Relaxed surfaces of MnGeO4 (P21/c)

Miller indices refer to the conventional cell with roughly a = 5.8 Å, b = 4.4 Å, c = 5.3 Å, beta = 123.2°. A slab's termination, or an adsorbate's site, needn't be the most stable one. Unless it was free, the lattice is the bulk crystal's, which may come from another functional.

A (011) slab (16 Ge, 16 Mn and 64 O atoms), relaxed in r2SCAN:
96
Lattice="6.8505 0 0 2.0124 10.459 0 0 0 26.0223" pbc="T T F"
O 2.819 1.316 7.123
O 1.635 3.908 7.103
O 7.25 6.546 7.123
O 6.067 9.138 7.103
O 5.214 0.806 8.202
O 0.469 1.785 8.204
Mn 2.222 2.62 8.193
O 3.978 3.451 8.203
O 6.086 4.427 8.205
Ge 1.02 5.223 8.21
O 2.795 6.035 8.202
O 4.9 7.014 8.204
Mn 6.653 7.85 8.193
O 8.409 8.681 8.203
O 3.667 9.657 8.205
Ge 5.451 10.452 8.21
Ge 0.009 0.004 8.497
Mn 5.648 2.617 8.455
Ge 4.441 5.233 8.497
Mn 3.229 7.846 8.455
O 2.849 1.285 9.533
O 1.594 3.952 9.515
O 7.28 6.515 9.533
O 6.025 9.181 9.515
O 5.638 2.628 10.252
O 4.438 5.224 10.289
O 3.219 7.857 10.252
O 2.019 10.453 10.289
Mn 2.827 1.304 11.363
O 1.117 2.113 11.44
O 3.317 3.133 11.441
Ge 1.61 3.927 11.351
O 6.755 4.714 11.444
Mn 7.259 6.534 11.363
O 5.548 7.343 11.44
O 7.748 8.363 11.441
Ge 6.041 9.157 11.351
O 4.336 9.943 11.444
O 4.533 0.509 11.451
Mn 6.25 1.309 11.519
Ge 5.033 3.933 11.53
O 2.114 5.739 11.451
Mn 3.831 6.539 11.519
Ge 2.613 9.163 11.53
O 6.844 0.014 12.689
O 5.644 2.622 12.686
O 4.425 5.243 12.689
O 3.225 7.851 12.686
O 2.82 1.309 13.333
O 1.601 3.93 13.336
O 7.251 6.538 13.333
O 6.032 9.16 13.336
Mn 3.414 0.013 14.503
Ge 2.212 2.619 14.492
Mn 7.845 5.243 14.503
Ge 6.643 7.848 14.492
O 5.13 0.813 14.571
O 0.49 1.838 14.578
O 3.928 3.419 14.581
O 6.128 4.439 14.582
O 2.711 6.043 14.571
O 4.921 7.068 14.578
O 8.359 8.648 14.581
O 3.709 9.669 14.582
Mn 6.836 0.018 14.659
Ge 5.635 2.625 14.671
Mn 4.417 5.248 14.659
Ge 3.216 7.855 14.671
O 2.806 1.328 15.733
O 7.238 6.558 15.733
O 1.607 3.925 15.771
O 6.038 9.154 15.771
O 6.815 0.037 16.49
O 5.651 2.6 16.507
O 4.396 5.267 16.49
O 3.231 7.83 16.507
Ge 2.804 1.319 17.525
Ge 7.235 6.548 17.525
Mn 1.596 3.935 17.567
Mn 6.028 9.165 17.567
O 4.45 0.517 17.82
Ge 6.225 1.329 17.812
O 1.158 2.125 17.817
O 3.267 3.101 17.819
Mn 5.023 3.932 17.829
O 6.776 4.767 17.819
O 2.031 5.746 17.82
Ge 3.806 6.559 17.812
O 5.59 7.354 17.817
O 7.698 8.33 17.819
Mn 2.604 9.161 17.829
O 4.356 9.997 17.819
O 6.845 0.006 18.899
O 5.609 2.644 18.92
O 4.426 5.236 18.899
O 3.19 7.873 18.92

A (010) slab (12 Ge, 12 Mn and 48 O atoms), relaxed in r2SCAN:
72
Lattice="5.2536 0 0 -1.0551 9.6435 0 0 0 26.9808" pbc="T T F"
O 1.271 0.824 7.078
O -0.299 3.258 7.081
O 3.37 5.646 7.078
O 1.8 8.08 7.081
Ge 0.961 2.348 8.044
Mn 4.639 4.773 8.003
Ge 3.06 7.17 8.044
Mn 1.485 9.595 8.003
O 2.617 1.765 8.756
O 1.078 4.113 8.765
O -0.537 6.586 8.756
O 3.177 8.935 8.765
O -0.078 1.68 9.38
O 3.642 4.106 9.366
O 2.021 6.502 9.38
O 0.487 8.928 9.366
Ge 3.634 2.384 10.186
Mn 2.065 4.796 10.18
Ge 0.479 7.206 10.186
Mn 4.164 9.617 10.18
O 3.7 0.699 11.009
O 2.138 3.126 11.021
O 0.546 5.52 11.009
O 4.238 7.947 11.021
O 1.087 0.719 11.558
O 4.759 3.111 11.551
O 3.186 5.541 11.558
O 1.605 7.933 11.551
Ge 1.021 2.389 12.394
Mn 4.69 4.799 12.39
Ge 3.12 7.211 12.394
Mn 1.536 9.621 12.39
O 2.541 1.669 13.222
O 0.96 4.068 13.231
O -0.614 6.491 13.222
O 3.059 8.89 13.231
O -0.086 1.669 13.759
O 3.587 4.068 13.75
O 2.013 6.491 13.759
O 0.433 8.89 13.75
Ge 3.648 2.389 14.587
Mn 2.064 4.799 14.591
Ge 0.494 7.211 14.587
Mn 4.163 9.621 14.591
O 3.714 0.719 15.423
O 2.132 3.111 15.429
O 0.56 5.541 15.423
O 4.232 7.933 15.429
O 1.074 0.699 15.971
O 4.765 3.126 15.96
O 3.173 5.52 15.971
O 1.611 7.947 15.96
Ge 1.007 2.384 16.795
Mn 4.692 4.796 16.801
Ge 3.106 7.206 16.795
Mn 1.537 9.617 16.801
O 2.549 1.68 17.601
O 1.015 4.106 17.615
O -0.606 6.502 17.601
O 3.114 8.928 17.615
O -0.009 1.765 18.224
O 3.705 4.113 18.216
O 2.09 6.586 18.224
O 0.55 8.935 18.216
Ge 3.588 2.348 18.937
Ge 0.434 7.17 18.937
Mn 2.012 4.773 18.978
Mn 4.112 9.595 18.978
O 3.897 0.824 19.903
O 2.328 3.258 19.9
O 0.743 5.646 19.903
O -0.827 8.08 19.9

A (001) slab (12 Ge, 12 Mn and 48 O atoms), relaxed in r2SCAN:
72
Lattice="4.3965 0 0 0 11.5238 0 0 0 26.9795" pbc="T T F"
O 1.514 2.885 7.082
O 1.535 5.754 7.079
O 1.514 8.647 7.082
O 1.535 11.516 7.079
Ge 2.091 1.441 8.045
Mn 2.099 4.315 8.004
Ge 2.091 7.202 8.045
Mn 2.099 10.077 8.004
O 3.155 0.027 8.765
O 3.151 2.841 8.765
O 3.155 5.789 8.765
O 3.151 8.603 8.765
O 0.87 1.437 9.391
O 0.879 4.31 9.351
O 0.87 7.199 9.391
O 0.879 10.072 9.351
Ge 4.349 2.867 10.188
Mn 4.353 5.758 10.181
Ge 4.349 8.629 10.188
Mn 4.353 11.52 10.181
O 3.492 1.426 11.03
O 3.493 4.31 11.005
O 3.492 7.188 11.03
O 3.493 10.072 11.005
O 1.297 2.877 11.545
O 1.297 8.639 11.545
O 1.3 5.743 11.562
O 1.3 11.505 11.562
Mn 2.159 1.421 12.392
Ge 2.162 4.309 12.391
Mn 2.159 7.183 12.392
Ge 2.162 10.071 12.391
O 3.036 2.874 13.224
O 3.031 5.742 13.231
O 3.036 8.636 13.224
O 3.031 11.504 13.231
O 0.833 4.315 13.749
O 0.833 10.077 13.749
O 0.838 1.421 13.755
O 0.838 7.183 13.755
Mn 4.357 2.874 14.588
Ge 4.36 5.748 14.588
Mn 4.357 8.636 14.588
Ge 4.36 11.51 14.588
O 3.496 1.418 15.435
O 3.499 4.314 15.418
O 3.496 7.18 15.435
O 3.499 10.076 15.418
O 1.294 2.869 15.949
O 1.294 8.631 15.949
O 1.295 5.747 15.974
O 1.295 11.509 15.974
Ge 2.151 1.428 16.792
Mn 2.155 4.299 16.799
Ge 2.151 7.19 16.792
Mn 2.155 10.061 16.799
O 3.069 2.858 17.588
O 3.077 5.747 17.629
O 3.069 8.62 17.588
O 3.077 11.509 17.629
O 0.953 1.454 18.215
O 0.957 4.268 18.215
O 0.953 7.216 18.215
O 0.957 10.03 18.215
Ge 4.289 2.854 18.934
Ge 4.289 8.616 18.934
Mn 4.297 5.742 18.976
Mn 4.297 11.504 18.976
O 3.712 1.41 19.898
O 3.734 4.303 19.9
O 3.712 7.171 19.898
O 3.734 10.064 19.9

A (111) slab (20 Ge, 20 Mn and 80 O atoms), relaxed in r2SCAN:
120
Lattice="6.8505 0 0 0.805 14.473 0 0 0 26.572" pbc="T T F"
O 5.035 13.757 7.091
O 5.691 1.502 7.194
O 1.271 0.699 7.758
Ge 6.676 14.302 7.805
Ge 2.912 0.031 7.905
O 7.549 12.808 8.046
O 4.504 3.935 8.234
O 3.638 9 8.328
O 4.896 11.18 8.318
O 3.338 1.678 8.45
Mn 5.091 2.343 8.736
Mn 1.611 2.204 8.906
Mn 5.392 9.522 8.892
O 6.824 3.062 9.022
Mn 2.159 9.499 8.979
O 7.189 10.209 8.994
O 5.985 7.891 9.335
O 5.588 0.552 9.428
O 3.268 6.275 9.417
O 2.481 11.207 9.436
O 3.591 13.529 9.392
O 2.086 3.912 9.46
Ge 0.737 11.913 9.696
Ge 3.906 4.615 9.817
Ge 4.273 11.837 9.863
Ge 0.44 4.535 10.073
O 5.651 5.335 10.118
O 5.943 12.572 10.262
O 1.576 1.412 10.517
O 4.472 2.935 10.48
O 0.939 6.217 10.547
O 1.999 8.618 10.497
O 4.79 10.132 10.485
O 1.292 13.454 10.672
Mn 6.062 7.015 10.881
Mn 2.688 6.862 10.99
Mn 2.999 14.146 11.075
Mn 6.444 14.185 11.082
O 3.914 0.416 11.411
O 4.362 7.653 11.398
O 3.615 12.457 11.539
O 3.255 5.188 11.553
O 0.803 10.99 11.592
O 0.404 3.713 11.663
O 6.528 8.589 11.823
O 6.138 1.341 11.861
Ge 4.428 2.065 12.174
Ge 1.391 9.297 12.172
Ge 4.837 9.282 12.172
Ge 0.989 2.048 12.283
O 2.716 2.764 12.516
O 3.14 10.01 12.506
O 1.593 0.349 12.687
O 6.061 6.1 12.692
O 2.009 7.605 12.681
O 6.449 13.346 12.766
O 5.318 10.927 12.941
O 4.923 3.688 12.981
Mn 3.22 4.416 13.286
Mn 6.645 4.416 13.286
Mn 3.622 11.653 13.286
Mn 7.048 11.653 13.286
O 1.516 5.145 13.591
O 1.927 12.378 13.631
O 0.795 9.96 13.806
O 4.431 1.228 13.891
O 0.378 2.733 13.88
O 4.846 8.483 13.885
O 3.724 6.069 14.056
O 4.105 13.296 14.066
Ge 5.45 6.785 14.289
Ge 2.012 6.768 14.398
Ge 2.407 14.024 14.4
Ge 5.854 14.009 14.4
O 6.762 0.243 14.749
O 7.152 7.492 14.711
O 6.035 5.12 14.909
O 3.184 3.645 15.019
O 3.63 10.849 15.033
O 6.441 12.315 14.98
O 2.078 1.18 15.174
O 2.526 8.417 15.161
Mn 0.801 9.121 15.49
Mn 4.245 9.16 15.497
Mn 3.751 1.971 15.582
Mn 0.377 1.818 15.691
O 5.953 9.852 15.9
O 5.501 2.615 16.025
O 4.44 0.215 16.075
O 1.968 5.898 16.092
O 4.864 7.421 16.055
O 2.454 13.173 16.087
O 1.302 10.733 16.31
O 0.788 3.498 16.454
Ge 5.999 4.298 16.499
Ge 2.972 11.469 16.709
Ge 2.534 4.218 16.755
Ge 6.508 11.393 16.876
O 4.354 4.921 17.112
O 0.852 8.281 17.144
O 4.764 12.099 17.136
O 0.455 0.942 17.237
O 3.172 2.558 17.155
O 3.653 9.776 17.18
O 6.466 5.771 17.55
O 6.906 13.097 17.578
Mn 5.085 13.806 17.593
Mn 4.828 6.629 17.666
Mn 1.852 13.784 17.68
Mn 1.349 6.49 17.836
O 3.102 7.154 18.122
O 3.607 14.306 18.244
O 1.935 4.898 18.338
O 2.348 12.126 18.254
O 6.546 10.498 18.526
Ge 3.527 8.802 18.667
O 5.168 8.134 18.814
Ge 0.568 9.004 18.767
O 0.748 7.331 19.378
O 2.21 9.549 19.481
